Relaxed point defects in Cd2Ge2AsP3 (C2)

Each is one defect in a periodic cell, named by the atoms that it adds and removes. Nearby atoms may have rearranged, and its site needn't be the most stable one. Unless it was free, the lattice is the bulk crystal's, which may come from another functional.

One interstitial Li atom (As6Cd12Ge12LiP18, charge -1), relaxed in r2SCAN:
49
Lattice="3.4772 -8.6948 5.157 3.4772 8.6948 5.157 -5.4028 0 10.3418" pbc="T T T"
P 1.204 -1.515 3.709
Cd -0.773 -0.096 4.562
Cd 1.898 -2.852 5.777
Cd 1.494 2.918 5.833
P 0.076 -4.47 6.522
P -0.414 1.412 6.619
Ge 4.04 -0.009 7.125
Ge 4.014 5.734 7.123
Ge 3.92 -5.943 7.2
P 2.125 -7.297 7.738
P 2.123 -1.219 7.736
P 2.127 4.508 7.74
Ge 0.331 -5.943 8.285
Ge 0.208 -0.009 8.353
Ge 0.239 5.734 8.352
P -1.535 -1.501 8.748
P -1.527 4.283 8.844
P 4.665 1.414 8.861
P 4.165 -4.474 8.962
Cd 2.76 2.921 9.647
Cd 2.349 -2.848 9.695
Cd -3.462 0.079 9.853
As 0.54 -4.633 10.331
As 0.763 1.314 10.315
As 0.789 6.944 10.394
Cd 5.026 -0.099 10.915
Cd -1.296 -2.791 10.957
Cd -1.116 3.037 11.091
P 3.049 -1.516 11.767
P -3.038 1.477 11.914
Ge 1.293 -0.054 12.247
Ge 1.269 -5.881 12.286
Ge 1.608 5.419 12.257
P -0.577 -7.192 12.913
P -0.575 -1.296 12.911
P -0.557 4.706 12.909
Li -0.583 7.152 12.924
Ge -2.42 -5.878 13.538
Ge -2.443 -0.052 13.572
Ge -2.756 5.397 13.554
P 1.894 1.471 13.907
Cd -0.02 3.037 14.732
Cd 0.147 -2.792 14.862
As -1.947 6.934 15.422
As -1.691 -4.633 15.495
As -1.909 1.317 15.505
Cd 2.295 0.074 15.977
P 0.38 4.285 16.98
P 0.378 -1.503 17.072

One interstitial Li atom (As12Cd24Ge24LiP36, charge +1), relaxed in r2SCAN:
97
Lattice="0.7758 8.6948 10.3279 -0.7758 8.6948 -10.3279 -12.3572 5.7965 0.0278" pbc="T T T"
Li -12.717 14.442 -8.418
P -2.114 10.284 -7.753
P -8.278 13.162 -7.727
Ge -4.038 11.508 -7.12
Ge -10.122 14.42 -7.074
P -5.799 10.064 -6.618
P -11.95 12.973 -6.601
Cd -1.565 8.691 -5.756
Cd -7.704 11.579 -5.801
As -3.493 7.023 -5.153
As -3.468 12.822 -5.163
As -9.662 9.936 -5.148
As -9.638 15.746 -5.118
Cd -5.429 8.688 -4.473
Cd -5.418 14.483 -4.489
Cd -11.598 17.393 -4.458
Cd -11.6 11.569 -4.42
P -1.172 4.275 -3.693
P -7.343 7.183 -3.677
P -1.151 10.096 -3.67
P -7.331 12.979 -3.679
Ge -2.944 5.719 -3.18
Ge -9.119 8.624 -3.178
Ge -2.95 11.516 -3.185
Ge -9.106 14.413 -3.162
P -4.834 4.487 -2.576
P -11.007 7.388 -2.563
P -4.829 10.277 -2.568
P -11 13.187 -2.552
P -4.831 16.073 -2.572
P -11 18.98 -2.541
Ge -0.536 2.824 -1.97
Ge -6.715 5.728 -1.956
Ge -0.533 8.619 -1.958
Ge -6.711 11.522 -1.955
Ge -0.553 14.407 -2.016
Ge -6.716 17.313 -1.957
P -2.316 7.186 -1.465
P -8.497 10.091 -1.461
P -2.322 12.983 -1.463
P -8.489 15.877 -1.444
Cd -4.254 2.903 -0.662
Cd -10.392 5.783 -0.687
Cd -4.232 8.689 -0.659
Cd -4.252 14.476 -0.668
Cd -10.401 11.6 -0.643
Cd -10.413 17.366 -0.644
As 0 4.156 -0.011
As -6.165 7.026 0.016
As -0.002 9.933 0.007
As -6.186 12.826 0.019
As -0.022 15.704 -0.008
As -6.175 18.619 0.015
Cd -2.071 17.39 0.601
Cd -1.949 5.806 0.674
Cd -8.068 8.717 0.656
Cd -1.95 11.579 0.67
Cd -8.127 14.485 0.691
Cd -8.112 20.277 0.685
P -3.849 4.274 1.476
P -10.011 7.199 1.506
P -3.863 10.076 1.474
P -10.041 12.979 1.495
P -3.889 15.86 1.479
P -10.018 18.759 1.487
Ge -5.624 5.717 1.986
Ge -11.81 8.683 2.002
Ge -5.64 11.512 1.982
Ge -11.822 14.413 1.999
Ge -5.66 17.306 1.985
Ge -11.81 20.156 1.994
P -1.353 7.386 2.585
P -7.529 10.278 2.604
P -1.351 13.162 2.592
P -7.534 16.067 2.607
Ge -3.24 8.622 3.197
Ge -9.407 11.53 3.217
Ge -3.237 14.408 3.2
Ge -9.417 17.303 3.221
P -5.01 7.179 3.706
P -11.187 10.102 3.744
P -5.018 12.977 3.704
P -11.2 15.878 3.72
Cd -0.766 5.801 4.491
Cd -6.914 8.697 4.513
Cd -0.761 11.571 4.505
Cd -6.928 14.483 4.517
As -2.714 9.933 5.167
As -8.875 12.837 5.189
Cd -4.652 11.591 5.843
Cd -10.818 14.492 5.85
P -0.386 7.196 6.622
P -6.563 10.081 6.653
Ge -2.18 8.615 7.125
Ge -8.341 11.519 7.152
P -1.562 10.099 8.833
P -7.707 12.972 8.88
